Relaxed surfaces of Ge (Fd-3m)

Miller indices refer to the conventional cell with roughly a = 5.7 Å. A slab's termination, or an adsorbate's site, needn't be the most stable one. Unless it was free, the lattice is the bulk crystal's, which may come from another functional.

A (100) slab (Ge24), relaxed in r2SCAN:
24
Lattice="4.0114 0 0 0 8.0228 0 0 0 29.5007" pbc="T T F"
Ge 4.008 4.533 6.758
Ge 4.008 6.885 7.506
Ge 2.002 4.188 8.26
Ge 2.002 8.008 8.317
Ge 2.002 2.107 9.634
Ge 2.002 6.016 9.922
Ge 4.008 2.058 11.091
Ge 4.008 6.111 11.305
Ge 4.008 0.126 12.647
Ge 4.008 4.035 12.588
Ge 2.002 4.044 13.996
Ge 2.002 0.105 14.071
Ge 2.002 6.048 15.416
Ge 2.002 2.113 15.487
Ge 4.008 6.037 16.844
Ge 4.008 2.134 16.893
Ge 4.008 0.065 18.177
Ge 4.008 4.091 18.398
Ge 2.002 7.992 19.561
Ge 2.002 4.133 19.856
Ge 2.002 1.987 21.136
Ge 2.002 6.194 21.25
Ge 4.008 0.875 21.965
Ge 4.008 6.559 22.748
